Relaxed structures from a DFT study of a vacancy of O next to a vacancy of O in HfO2 (P21/c)

They can include metastable forms and reference structures, such as a clean host or a free molecule. Learned potentials proposed many of the starting structures, and made any amorphous part.

A periodic cell (Hf48O94, charge +4), relaxed in DD-r2SCAN (22% exact exchange):
142
Lattice="-4.2408 10.328 -5.2028 4.2408 10.328 5.2028 11.0645 -5.164 -5.2028" pbc="T T T"
Hf 7.656 7.564 -8.856
O 6.125 6.411 -7.898
O 6.654 3.913 -7.735
O 6.616 9.071 -7.678
O 8.487 1.67 -7.048
O 3.309 6.91 -6.985
O 8.433 6.887 -6.998
Hf 5.075 2.787 -6.73
Hf 5.05 7.948 -6.699
Hf 0.174 8.046 -6.67
Hf 7.274 0.208 -6.284
Hf 2.194 5.363 -6.282
Hf 7.279 5.368 -6.276
Hf 7.258 10.509 -6.265
Hf 2.245 10.592 -6.274
O 8.997 -0.887 -6.003
O 3.907 4.306 -6.028
O 9.01 4.293 -5.998
O -1.245 9.335 -5.964
O 3.918 9.485 -5.995
O 8.986 9.452 -5.973
O 10.836 -3.802 -5.289
O 5.702 1.301 -5.303
O 10.856 1.344 -5.299
O 0.622 6.531 -5.315
O 5.708 6.483 -5.302
O 10.782 6.525 -5.319
O 0.623 11.638 -5.321
O 5.719 11.654 -5.314
O 10.758 11.612 -5.249
O 6.212 3.816 -5.123
O 1.147 9.026 -5.091
O 6.204 8.992 -5.073
O 8.039 0.878 -4.425
O 2.904 5.994 -4.389
O 8.011 6.018 -4.383
O -2.134 11.247 -4.375
O 2.923 11.204 -4.37
O 8.005 11.191 -4.39
Hf 9.736 -0.2 -4.108
Hf 4.639 4.945 -4.138
Hf 9.741 4.958 -4.123
Hf -0.425 10.109 -4.094
Hf 4.651 10.119 -4.101
Hf 9.688 10.117 -4.076
Hf 9.733 15.286 -4.116
Hf 6.881 2.381 -3.704
Hf 11.985 2.377 -3.698
Hf 1.774 7.514 -3.674
Hf 6.839 7.521 -3.668
Hf 11.91 7.546 -3.666
Hf 1.774 12.711 -3.693
Hf 6.854 12.702 -3.681
Hf 11.964 12.718 -3.67
O 8.572 -1.714 -3.402
O 3.473 3.414 -3.433
O 8.607 3.441 -3.409
O 3.483 8.582 -3.422
O 8.543 8.607 -3.36
O -1.65 8.655 -3.373
O -1.68 13.781 -3.416
O 3.482 13.771 -3.429
O 8.587 13.761 -3.414
O 5.316 1.258 -2.717
O 10.449 1.268 -2.728
O 0.192 6.376 -2.713
O 5.271 6.403 -2.697
O 10.379 6.409 -2.694
O 0.184 11.614 -2.721
O 5.278 11.602 -2.697
O 10.4 11.577 -2.687
O 5.241 16.779 -2.698
O 5.8 -1.218 -2.48
O 0.653 3.829 -2.484
O 5.791 3.906 -2.529
O 10.946 3.902 -2.506
O 0.662 9.078 -2.508
O 5.755 9.08 -2.462
O 10.865 9.063 -2.486
O 5.784 14.256 -2.504
O 0.58 14.409 -2.547
O 2.531 1.709 -1.797
O 7.622 1.743 -1.805
O 12.736 1.666 -1.816
O 2.483 6.862 -1.801
O 7.561 6.881 -1.754
O 12.715 6.854 -1.829
O 7.606 12.027 -1.797
O 2.441 12.134 -1.76
Hf 4.255 2.754 -1.562
Hf -0.933 2.808 -1.501
Hf 9.346 2.798 -1.529
Hf 4.18 7.943 -1.544
Hf 9.294 7.938 -1.5
Hf -0.9 7.962 -1.516
Hf -0.948 13.131 -1.54
Hf 4.205 13.146 -1.542
Hf 6.443 5.32 -1.12
Hf 1.285 5.359 -1.1
Hf 11.523 5.372 -1.085
Hf 1.26 10.571 -1.121
Hf 6.427 10.555 -1.085
Hf 1.243 15.612 -0.976
Hf 1.414 0.29 -0.93
O 2.999 9.49 -0.879
O 3.064 14.775 -0.907
O 3.011 4.243 -0.827
O 8.173 4.306 -0.818
O 13.23 4.279 -0.779
O 8.078 9.387 -0.72
O 4.852 6.463 -0.091
O 9.971 6.483 -0.098
O 4.848 11.686 -0.109
O 0.279 19.331 -0.003
O 5.352 3.805 0.061
O 10.468 3.829 0.099
O 0.233 3.866 0.122
O 0.283 9.01 0.11
O 10.428 8.994 0.12
O 0.248 14.18 0.103
O 5.313 14.169 0.109
O 5.301 9.034 0.156
O 2.139 16.494 0.664
O 7.18 5.988 0.828
O 12.275 6.031 0.806
O 2.13 6.077 0.779
O 1.985 11.192 0.783
O 7.162 11.17 0.808
Hf 3.722 4.862 0.943
Hf 3.676 10.217 0.94
Hf 8.926 4.939 1.076
Hf 8.885 10.132 1.081
Hf 3.79 15.289 1.063
Hf 6.099 7.54 1.271
Hf 11.119 7.531 1.508
Hf 6.01 12.67 1.535
O 2.602 13.779 1.756
O 2.947 8.57 1.887
O 7.651 8.578 1.96
O 4.547 11.239 2.526
O 5.129 6.954 2.909
Hf 3.268 7.903 3.797

A periodic cell (Hf48O94, charge +2), relaxed in DD-r2SCAN (22% exact exchange):
142
Lattice="-4.2408 10.328 -5.2028 4.2408 10.328 5.2028 11.0645 -5.164 -5.2028" pbc="T T T"
Hf 7.765 7.562 -8.868
O 6.228 6.345 -7.888
O 6.636 9.068 -7.691
O 8.399 1.764 -6.984
O 3.348 6.89 -6.982
O 8.476 6.915 -6.976
Hf -0.03 7.945 -6.714
Hf 5.064 7.955 -6.721
Hf 5.075 2.716 -6.612
Hf 7.304 0.194 -6.274
Hf 2.184 5.363 -6.292
Hf 2.162 10.534 -6.285
Hf 7.29 10.541 -6.293
Hf 7.317 5.438 -6.219
O 3.91 4.278 -6.063
O 9.022 -0.852 -6.022
O 8.983 4.312 -6.002
O -1.192 9.459 -6.001
O 3.895 9.454 -6.029
O 8.996 9.473 -5.98
O 10.828 -3.832 -5.309
O 5.745 1.311 -5.278
O 10.815 1.326 -5.309
O 0.615 6.485 -5.307
O 5.719 6.508 -5.299
O 10.825 6.497 -5.299
O 5.676 11.628 -5.316
O 0.611 11.662 -5.31
O 10.825 11.662 -5.309
O 6.231 3.825 -5.157
O 1.098 8.994 -5.09
O 6.203 9.009 -5.087
O 8.028 0.833 -4.376
O 2.92 6.006 -4.407
O 8.029 6.054 -4.388
O -2.168 11.216 -4.408
O 2.906 11.174 -4.401
O 8.049 11.323 -4.431
Hf 9.805 15.413 -4.199
Hf 9.755 -0.22 -4.12
Hf 4.639 4.963 -4.134
Hf 9.758 4.957 -4.111
Hf -0.463 10.119 -4.109
Hf 4.592 10.068 -4.134
Hf 9.73 10.132 -4.113
Hf 6.87 2.362 -3.671
Hf 11.961 2.366 -3.687
Hf 1.736 7.519 -3.686
Hf 11.955 7.532 -3.672
Hf 6.842 7.563 -3.659
Hf 6.661 12.617 -3.73
Hf 1.748 12.696 -3.689
Hf 11.95 12.672 -3.703
O 8.612 -1.79 -3.444
O 3.486 3.448 -3.425
O 8.578 3.443 -3.415
O -1.687 8.644 -3.382
O 3.46 8.578 -3.412
O 8.554 8.652 -3.388
O -1.618 13.802 -3.385
O 3.489 13.755 -3.415
O 5.293 1.239 -2.706
O 10.395 1.25 -2.706
O 0.161 6.421 -2.708
O 5.287 6.411 -2.71
O 10.392 6.421 -2.699
O 5.26 11.55 -2.726
O 0.186 11.586 -2.703
O 10.37 11.6 -2.687
O 5.285 16.727 -2.703
O 5.783 -1.274 -2.492
O 0.68 3.916 -2.503
O 5.789 3.912 -2.52
O 10.874 3.916 -2.483
O 0.655 9.07 -2.492
O 5.76 9.074 -2.485
O 10.88 9.08 -2.486
O 0.69 14.245 -2.492
O 5.796 14.211 -2.509
O 7.617 12.118 -1.924
O 2.513 1.71 -1.823
O 7.583 1.721 -1.792
O 12.714 1.685 -1.834
O 12.716 6.832 -1.756
O 2.484 6.874 -1.808
O 7.592 6.901 -1.786
O 2.49 12.044 -1.798
O 2.488 17.212 -1.792
Hf -0.881 2.803 -1.535
Hf 4.219 2.799 -1.528
Hf 9.293 2.792 -1.536
Hf -0.905 7.961 -1.513
Hf 4.197 7.95 -1.512
Hf 9.316 7.961 -1.515
Hf -0.867 13.139 -1.499
Hf 4.183 13.13 -1.505
Hf 1.363 0.21 -1.093
Hf 11.508 5.347 -1.066
Hf 1.325 5.376 -1.083
Hf 6.424 5.378 -1.09
Hf 1.32 10.538 -1.08
Hf 6.433 10.537 -1.081
Hf 1.321 15.705 -1.088
O 3.042 4.294 -0.805
O 8.155 4.32 -0.82
O 3.032 9.451 -0.792
O 8.157 9.495 -0.815
O 3.035 14.632 -0.8
O 13.167 4.164 -0.644
O 4.863 6.507 -0.108
O 9.986 6.481 -0.103
O 4.873 11.662 -0.124
O 0.255 3.825 0.107
O 5.355 3.841 0.099
O 10.431 3.796 0.115
O 0.228 9.002 0.111
O 5.36 9.023 0.111
O 10.444 8.986 0.117
O 0.237 14.17 0.125
O 5.341 14.166 0.101
O 0.26 19.357 0.153
O 2.077 6.049 0.785
O 7.157 6.027 0.809
O 2.066 11.205 0.802
O 7.2 11.235 0.751
O 2.051 16.352 0.816
O 12.221 5.896 0.904
Hf 3.79 4.965 1.072
Hf 8.862 4.96 1.081
Hf 3.777 10.125 1.086
Hf 8.883 10.103 1.094
Hf 3.782 15.28 1.087
Hf 5.991 7.542 1.523
Hf 11.091 7.527 1.536
Hf 6.003 12.708 1.508
O 7.706 8.618 1.802
O 2.585 8.657 1.844
O 2.606 13.769 1.807
O 4.425 6.422 2.494
O 4.442 11.585 2.49
O 4.906 9.073 2.728
Hf 3.343 7.943 3.69

A periodic cell (Hf48O94, charge +1, net moment 1 μB), relaxed in DD-r2SCAN (22% exact exchange):
142
Lattice="-4.2408 10.328 -5.2028 4.2408 10.328 5.2028 11.0645 -5.164 -5.2028" pbc="T T T"
Hf 7.739 7.543 -8.874
O 6.195 6.353 -7.896
O 6.634 9.066 -7.69
O 8.423 1.747 -6.984
O 3.341 6.901 -6.981
O 8.461 6.9 -6.984
Hf 5.082 2.774 -6.68
Hf -0.033 7.954 -6.717
Hf 5.063 7.958 -6.718
Hf 7.293 0.206 -6.277
Hf 2.181 5.372 -6.291
Hf 7.29 5.4 -6.256
Hf 2.173 10.539 -6.285
Hf 7.288 10.54 -6.288
O 3.913 4.303 -6.056
O 9.014 -0.856 -6.016
O 8.99 4.309 -6.008
O -1.2 9.461 -6
O 3.906 9.468 -6.022
O 9 9.469 -5.992
O 10.814 -3.844 -5.298
O 5.736 1.321 -5.298
O 10.817 1.325 -5.309
O 0.615 6.491 -5.308
O 5.716 6.505 -5.307
O 10.822 6.494 -5.305
O 5.707 11.647 -5.31
O 0.615 11.66 -5.311
O 10.826 11.658 -5.314
O 6.221 3.83 -5.137
O 1.101 8.998 -5.091
O 6.206 9.007 -5.087
O 8.024 0.839 -4.379
O 2.919 6.011 -4.4
O 8.015 6.031 -4.389
O -2.171 11.207 -4.402
O 2.915 11.184 -4.398
O 8.051 11.27 -4.416
Hf 9.749 -0.219 -4.121
Hf 4.641 4.959 -4.133
Hf 9.743 4.955 -4.118
Hf -0.463 10.116 -4.113
Hf 4.62 10.098 -4.126
Hf 9.741 10.123 -4.116
Hf 9.757 15.334 -4.14
Hf 6.862 2.365 -3.681
Hf 11.957 2.367 -3.685
Hf 1.746 7.526 -3.685
Hf 6.849 7.549 -3.671
Hf 11.955 7.531 -3.674
Hf 1.749 12.698 -3.685
Hf 6.77 12.662 -3.701
Hf 11.946 12.686 -3.69
O 8.601 -1.772 -3.433
O 3.48 3.445 -3.422
O 8.578 3.437 -3.414
O -1.667 8.631 -3.389
O 3.469 8.595 -3.413
O 8.564 8.631 -3.399
O -1.626 13.786 -3.397
O 3.477 13.766 -3.409
O 5.291 1.246 -2.708
O 10.393 1.248 -2.707
O 0.173 6.419 -2.709
O 5.288 6.413 -2.713
O 10.388 6.418 -2.705
O 0.187 11.583 -2.706
O 5.288 11.574 -2.721
O 10.384 11.593 -2.699
O 5.284 16.738 -2.706
O 5.78 -1.262 -2.492
O 0.675 3.913 -2.496
O 5.783 3.912 -2.511
O 10.873 3.913 -2.485
O 0.663 9.072 -2.492
O 5.767 9.08 -2.486
O 10.878 9.079 -2.487
O 0.68 14.241 -2.492
O 5.784 14.229 -2.499
O 7.606 12.09 -1.861
O 2.499 1.714 -1.807
O 7.585 1.724 -1.793
O 12.706 1.697 -1.819
O 2.487 6.881 -1.802
O 7.589 6.896 -1.788
O 12.702 6.853 -1.764
O 2.492 12.044 -1.797
O 2.489 17.212 -1.791
Hf -0.888 2.794 -1.521
Hf 4.214 2.796 -1.526
Hf 9.302 2.79 -1.526
Hf -0.901 7.961 -1.515
Hf 4.205 7.956 -1.515
Hf 9.313 7.96 -1.517
Hf -0.883 13.128 -1.509
Hf 4.197 13.127 -1.512
Hf 1.338 0.213 -1.079
Hf 1.323 5.376 -1.083
Hf 6.424 5.377 -1.087
Hf 11.51 5.357 -1.07
Hf 1.321 10.539 -1.079
Hf 6.435 10.548 -1.083
Hf 1.322 15.703 -1.085
O 3.043 4.299 -0.808
O 8.152 4.313 -0.814
O 3.036 9.458 -0.797
O 8.152 9.485 -0.813
O 3.039 14.63 -0.8
O 13.193 4.217 -0.707
O 4.861 6.501 -0.11
O 9.972 6.488 -0.106
O 4.865 11.662 -0.116
O 0.25 3.825 0.109
O 5.35 3.838 0.102
O 10.44 3.816 0.118
O 0.232 8.999 0.111
O 5.351 9.013 0.115
O 10.444 8.99 0.114
O 0.241 14.163 0.118
O 5.343 14.166 0.106
O 0.244 19.346 0.16
O 2.068 6.038 0.794
O 7.158 6.027 0.808
O 2.062 11.196 0.807
O 7.179 11.213 0.779
O 2.05 16.348 0.817
O 12.221 5.932 0.882
Hf 3.784 4.958 1.077
Hf 8.87 4.956 1.083
Hf 3.778 10.12 1.087
Hf 8.883 10.114 1.086
Hf 3.778 15.279 1.088
Hf 5.992 7.539 1.523
Hf 11.089 7.532 1.531
Hf 5.997 12.704 1.515
O 2.596 8.635 1.825
O 7.709 8.615 1.8
O 2.609 13.765 1.806
O 4.426 6.419 2.492
O 4.433 11.581 2.496
O 4.905 9.073 2.733
Hf 3.342 7.946 3.693

A periodic cell (Hf48O94), relaxed in DD-r2SCAN (22% exact exchange):
142
Lattice="-4.2408 10.328 -5.2028 4.2408 10.328 5.2028 11.0645 -5.164 -5.2028" pbc="T T T"
Hf 7.721 7.533 -8.883
O 6.175 6.363 -7.901
O 6.635 9.064 -7.689
O 8.451 1.714 -7.005
O 3.346 6.892 -6.993
O 8.454 6.888 -6.992
Hf 5.073 2.817 -6.718
Hf -0.033 7.96 -6.72
Hf 5.064 7.96 -6.718
Hf 7.294 0.219 -6.301
Hf 2.178 5.379 -6.285
Hf 7.27 5.376 -6.284
Hf 2.184 10.542 -6.291
Hf 7.291 10.536 -6.281
O 9.02 -0.856 -6.014
O 3.904 4.32 -6.011
O 8.988 4.298 -6.006
O -1.208 9.458 -5.997
O 3.906 9.469 -6.012
O 9.018 9.476 -6.015
O 5.729 1.319 -5.368
O 10.822 -3.826 -5.306
O 10.821 1.332 -5.31
O 0.616 6.495 -5.31
O 5.714 6.5 -5.309
O 10.82 6.491 -5.314
O 0.621 11.658 -5.323
O 5.725 11.656 -5.309
O 10.815 11.66 -5.279
O 6.211 3.832 -5.124
O 1.103 8.999 -5.093
O 6.206 9.001 -5.089
O 8.026 0.862 -4.39
O 2.916 6.024 -4.389
O 8.007 6.016 -4.388
O -2.17 11.204 -4.401
O 2.92 11.187 -4.398
O 8.038 11.195 -4.397
Hf 9.743 -0.213 -4.121
Hf 4.637 4.958 -4.123
Hf 9.735 4.956 -4.122
Hf -0.464 10.114 -4.118
Hf 4.639 10.118 -4.118
Hf 9.756 10.117 -4.119
Hf 9.732 15.273 -4.102
Hf 6.863 2.369 -3.697
Hf 11.955 2.372 -3.683
Hf 1.752 7.536 -3.68
Hf 6.853 7.537 -3.68
Hf 11.962 7.533 -3.686
Hf 1.754 12.699 -3.687
Hf 6.862 12.692 -3.682
Hf 11.953 12.676 -3.685
O 8.584 -1.734 -3.413
O 3.473 3.445 -3.412
O 8.575 3.442 -3.408
O -1.65 8.636 -3.382
O 3.473 8.607 -3.407
O 8.572 8.604 -3.411
O -1.626 13.77 -3.41
O 3.475 13.767 -3.411
O 8.575 13.778 -3.399
O 10.394 1.248 -2.708
O 5.295 1.256 -2.734
O 0.183 6.417 -2.711
O 5.284 6.417 -2.707
O 10.391 6.428 -2.715
O 0.19 11.579 -2.714
O 5.287 11.583 -2.709
O 5.286 16.745 -2.711
O 5.773 -1.249 -2.493
O 0.675 3.911 -2.49
O 5.779 3.915 -2.504
O 10.872 3.916 -2.493
O 0.674 9.074 -2.491
O 5.771 9.077 -2.486
O 10.851 9.129 -2.502
O 0.677 14.239 -2.494
O 5.778 14.239 -2.49
O 2.494 1.714 -1.799
O 7.589 1.724 -1.797
O 12.692 1.723 -1.793
O 2.486 6.889 -1.79
O 7.587 6.886 -1.791
O 12.683 6.899 -1.788
O 2.488 12.049 -1.793
O 7.612 12.021 -1.819
O 2.489 17.211 -1.788
Hf -0.89 2.794 -1.514
Hf 4.211 2.795 -1.527
Hf 9.312 2.793 -1.517
Hf -0.901 7.964 -1.519
Hf 4.208 7.958 -1.514
Hf 9.305 7.96 -1.521
Hf -0.892 13.119 -1.521
Hf 4.21 13.12 -1.52
Hf 1.319 0.216 -1.069
Hf 1.321 5.377 -1.08
Hf 6.423 5.375 -1.081
Hf 11.524 5.377 -1.079
Hf 1.322 10.538 -1.083
Hf 6.426 10.542 -1.082
Hf 1.324 15.698 -1.078
O 3.045 4.304 -0.809
O 8.143 4.303 -0.808
O 13.241 4.302 -0.81
O 3.042 9.469 -0.802
O 8.132 9.452 -0.799
O 3.046 14.633 -0.811
O 4.857 6.495 -0.103
O 9.952 6.491 -0.113
O 4.859 11.657 -0.107
O 0.251 3.837 0.115
O 5.345 3.834 0.105
O 10.445 3.832 0.109
O 0.237 9.001 0.109
O 5.34 8.998 0.123
O 10.444 8.99 0.106
O 0.248 14.156 0.109
O 5.346 14.161 0.11
O 0.233 19.337 0.167
O 2.059 6.025 0.81
O 7.158 6.024 0.812
O 12.246 6.02 0.813
O 2.055 11.188 0.812
O 7.17 11.198 0.797
O 2.058 16.336 0.811
Hf 3.779 4.954 1.084
Hf 8.881 4.952 1.082
Hf 3.778 10.114 1.09
Hf 8.883 10.112 1.072
Hf 3.783 15.277 1.085
Hf 5.991 7.533 1.529
Hf 11.092 7.535 1.516
Hf 5.994 12.696 1.519
O 2.613 8.604 1.8
O 7.708 8.615 1.801
O 2.616 13.764 1.792
O 4.424 6.414 2.506
O 4.429 11.577 2.495
O 4.907 9.072 2.736
Hf 3.339 7.959 3.699

A periodic cell (Hf48O94, charge -1, net moment 1 μB), relaxed in DD-r2SCAN (22% exact exchange):
142
Lattice="-4.2408 10.328 -5.2028 4.2408 10.328 5.2028 11.0645 -5.164 -5.2028" pbc="T T T"
Hf 7.705 7.473 -8.867
O 6.623 9.048 -7.691
O 8.455 1.731 -6.994
O 3.328 6.892 -6.983
O 8.409 6.911 -6.972
Hf 5.081 2.855 -6.74
Hf 5.061 7.944 -6.717
Hf -0.031 7.958 -6.727
Hf 7.227 5.34 -6.392
Hf 7.281 0.228 -6.285
Hf 2.171 5.377 -6.276
Hf 2.19 10.543 -6.29
Hf 7.28 10.528 -6.289
O 9.001 -0.856 -6.012
O 3.834 4.262 -5.963
O 9.003 4.301 -6.035
O -1.2 9.46 -6.015
O 3.91 9.478 -6.013
O 9.009 9.479 -6.006
O 5.712 6.489 -5.354
O 10.817 -3.828 -5.272
O 5.726 1.331 -5.312
O 10.821 1.334 -5.308
O 0.61 6.496 -5.306
O 10.822 6.494 -5.315
O 0.632 11.659 -5.319
O 5.724 11.659 -5.315
O 10.822 11.66 -5.315
O 6.21 3.828 -5.133
O 1.112 8.997 -5.098
O 6.205 8.996 -5.09
O 8.025 0.856 -4.392
O 2.921 6.033 -4.389
O 8.008 6.019 -4.393
O -2.113 11.231 -4.441
O 2.922 11.19 -4.394
O 8.018 11.177 -4.398
Hf 9.746 -0.228 -4.119
Hf 4.642 4.952 -4.14
Hf 9.71 4.964 -4.141
Hf -0.45 10.115 -4.129
Hf 4.645 10.12 -4.117
Hf 9.747 10.128 -4.116
Hf 9.8 15.317 -4.012
Hf 6.854 2.369 -3.698
Hf 11.951 2.375 -3.68
Hf 1.752 7.534 -3.677
Hf 6.87 7.52 -3.705
Hf 11.951 7.532 -3.679
Hf 1.751 12.7 -3.681
Hf 6.88 12.7 -3.681
Hf 11.966 12.712 -3.687
O 8.571 -1.731 -3.41
O 8.578 3.434 -3.418
O 3.466 3.455 -3.393
O -1.606 8.6 -3.421
O 3.472 8.61 -3.408
O 8.582 8.607 -3.412
O 8.617 13.745 -3.432
O -1.625 13.775 -3.388
O 3.47 13.773 -3.409
O 10.392 1.238 -2.711
O 5.29 1.257 -2.716
O 0.19 6.41 -2.708
O 5.292 6.42 -2.727
O 10.393 6.419 -2.714
O 0.188 11.577 -2.709
O 5.28 11.586 -2.714
O 10.403 11.608 -2.713
O 5.276 16.744 -2.713
O 5.772 -1.246 -2.494
O 0.673 3.908 -2.486
O 5.777 3.914 -2.507
O 10.874 3.91 -2.488
O 0.686 9.076 -2.488
O 5.774 9.082 -2.488
O 10.876 9.09 -2.49
O 0.682 14.234 -2.488
O 5.774 14.244 -2.492
O 2.496 1.71 -1.808
O 7.591 1.726 -1.8
O 12.685 1.721 -1.789
O 2.492 6.884 -1.789
O 7.589 6.89 -1.794
O 12.69 6.895 -1.783
O 2.492 12.048 -1.793
O 7.587 12.046 -1.814
O 2.49 17.21 -1.793
Hf -0.892 2.796 -1.504
Hf 4.208 2.795 -1.522
Hf 9.316 2.796 -1.522
Hf -0.891 7.967 -1.515
Hf 4.214 7.961 -1.521
Hf 9.316 7.953 -1.522
Hf -0.918 13.12 -1.521
Hf 4.211 13.121 -1.52
Hf 1.32 0.213 -1.062
Hf 1.318 5.372 -1.073
Hf 6.423 5.379 -1.089
Hf 11.557 5.365 -1.061
Hf 1.321 10.541 -1.078
Hf 6.432 10.55 -1.09
Hf 1.317 15.7 -1.084
O 3.037 4.296 -0.799
O 8.142 4.302 -0.812
O 13.259 4.309 -0.809
O 3.045 9.468 -0.802
O 8.146 9.467 -0.811
O 3.04 14.631 -0.808
O 4.86 6.494 -0.118
O 9.96 6.491 -0.108
O 4.859 11.658 -0.105
O 0.236 3.834 0.11
O 5.344 3.834 0.106
O 10.446 3.835 0.113
O 0.243 9.002 0.109
O 5.343 8.998 0.119
O 10.446 8.994 0.107
O 0.238 14.161 0.113
O 5.33 14.161 0.117
O 0.25 19.331 0.152
O 2.056 6.025 0.813
O 7.158 6.024 0.803
O 12.264 6.027 0.833
O 2.06 11.19 0.813
O 7.166 11.196 0.8
O 2.052 16.343 0.811
Hf 3.77 4.943 1.091
Hf 8.882 4.952 1.079
Hf 3.78 10.113 1.091
Hf 8.885 10.121 1.074
Hf 3.772 15.277 1.088
Hf 5.989 7.531 1.522
Hf 11.093 7.525 1.516
Hf 5.995 12.698 1.523
O 2.614 8.602 1.795
O 7.711 8.608 1.791
O 2.612 13.766 1.801
O 4.429 6.41 2.49
O 4.426 11.578 2.508
O 4.911 9.072 2.728
Hf 3.333 7.972 3.706

A periodic cell (Hf48O94, charge +4), relaxed in r2SCAN:
142
Lattice="-4.2421 10.3633 -5.2226 4.2421 10.3633 5.2226 11.0983 -5.1817 -5.2226" pbc="T T T"
Hf 7.685 7.585 -8.893
O 6.148 6.431 -7.93
O 6.685 3.926 -7.761
O 6.648 9.102 -7.705
O 8.517 1.679 -7.07
O 3.331 6.933 -7.01
O 8.466 6.91 -7.023
Hf 5.099 2.802 -6.755
Hf 5.075 7.979 -6.723
Hf 0.188 8.076 -6.697
Hf 7.298 0.215 -6.31
Hf 2.207 5.386 -6.307
Hf 7.303 5.391 -6.302
Hf 7.282 10.549 -6.29
Hf 2.259 10.633 -6.3
O 3.924 4.322 -6.053
O 9.026 -0.887 -6.028
O 9.04 4.31 -6.024
O -1.242 9.363 -5.993
O 3.935 9.516 -6.019
O 9.013 9.485 -6
O 10.866 -3.814 -5.312
O 5.721 1.308 -5.325
O 10.886 1.35 -5.321
O 5.726 6.506 -5.324
O 10.813 6.549 -5.341
O 0.627 6.554 -5.338
O 0.629 11.677 -5.344
O 5.736 11.695 -5.336
O 10.785 11.654 -5.271
O 6.239 3.829 -5.14
O 6.23 9.021 -5.091
O 1.161 9.056 -5.108
O 8.066 0.88 -4.438
O 2.919 6.014 -4.403
O 8.038 6.038 -4.398
O 2.939 11.241 -4.385
O 8.028 11.224 -4.4
O -2.131 11.284 -4.391
Hf 4.659 4.958 -4.151
Hf 9.766 -0.206 -4.121
Hf 9.772 4.97 -4.137
Hf -0.417 10.138 -4.109
Hf 4.671 10.148 -4.114
Hf 9.718 10.148 -4.091
Hf 9.764 15.333 -4.131
Hf 6.901 2.385 -3.72
Hf 12.014 2.381 -3.713
Hf 1.782 7.534 -3.689
Hf 6.86 7.542 -3.683
Hf 11.941 7.568 -3.682
Hf 1.783 12.749 -3.709
Hf 6.873 12.741 -3.696
Hf 11.993 12.757 -3.686
O 8.596 -1.721 -3.417
O 3.485 3.425 -3.449
O 8.631 3.453 -3.425
O 3.494 8.611 -3.437
O 8.569 8.632 -3.378
O -1.649 8.682 -3.39
O -1.679 13.825 -3.433
O 3.494 13.819 -3.444
O 8.61 13.808 -3.43
O 5.329 1.262 -2.73
O 10.474 1.271 -2.74
O 0.193 6.395 -2.724
O 5.284 6.425 -2.709
O 10.404 6.43 -2.708
O 5.29 11.641 -2.709
O 10.424 11.616 -2.699
O 0.186 11.652 -2.735
O 5.254 16.836 -2.711
O 0.588 14.462 -2.557
O 5.824 -1.221 -2.487
O 0.662 3.842 -2.49
O 5.812 3.921 -2.537
O 10.978 3.917 -2.514
O 0.671 9.11 -2.515
O 5.777 9.112 -2.47
O 10.898 9.095 -2.494
O 5.804 14.306 -2.511
O 2.542 1.714 -1.8
O 7.644 1.749 -1.809
O 12.765 1.676 -1.814
O 2.493 6.886 -1.804
O 7.584 6.905 -1.76
O 12.748 6.879 -1.834
O 7.625 12.072 -1.8
O 2.451 12.176 -1.765
Hf 4.271 2.767 -1.566
Hf -0.933 2.824 -1.505
Hf 9.371 2.814 -1.533
Hf -0.899 7.995 -1.521
Hf 4.195 7.976 -1.546
Hf 9.32 7.971 -1.505
Hf -0.947 13.182 -1.547
Hf 4.219 13.195 -1.546
Hf 6.456 5.345 -1.124
Hf 1.287 5.382 -1.106
Hf 11.549 5.395 -1.091
Hf 1.263 10.612 -1.127
Hf 6.442 10.596 -1.09
Hf 1.246 15.669 -0.979
Hf 1.418 0.291 -0.935
O 3.007 9.524 -0.887
O 3.071 14.825 -0.912
O 3.018 4.257 -0.833
O 8.19 4.321 -0.824
O 13.262 4.298 -0.787
O 8.103 9.427 -0.733
O 4.858 6.486 -0.092
O 9.99 6.505 -0.101
O 4.856 11.726 -0.11
O 0.282 19.397 0.002
O 5.368 3.816 0.063
O 10.494 3.842 0.102
O 0.237 3.88 0.126
O 0.287 9.041 0.113
O 10.457 9.024 0.123
O 0.251 14.229 0.104
O 5.328 14.216 0.112
O 5.317 9.063 0.157
O 2.141 16.545 0.676
O 7.196 6.008 0.833
O 2.134 6.098 0.789
O 12.304 6.051 0.811
O 1.991 11.231 0.789
O 7.18 11.209 0.813
Hf 3.729 4.875 0.946
Hf 3.684 10.245 0.945
Hf 8.946 4.952 1.082
Hf 8.906 10.162 1.085
Hf 3.799 15.335 1.069
Hf 6.109 7.563 1.282
Hf 11.14 7.551 1.512
Hf 6.02 12.708 1.541
O 2.604 13.824 1.761
O 2.947 8.596 1.891
O 7.669 8.608 1.959
O 4.554 11.271 2.534
O 5.141 6.984 2.928
Hf 3.27 7.935 3.808
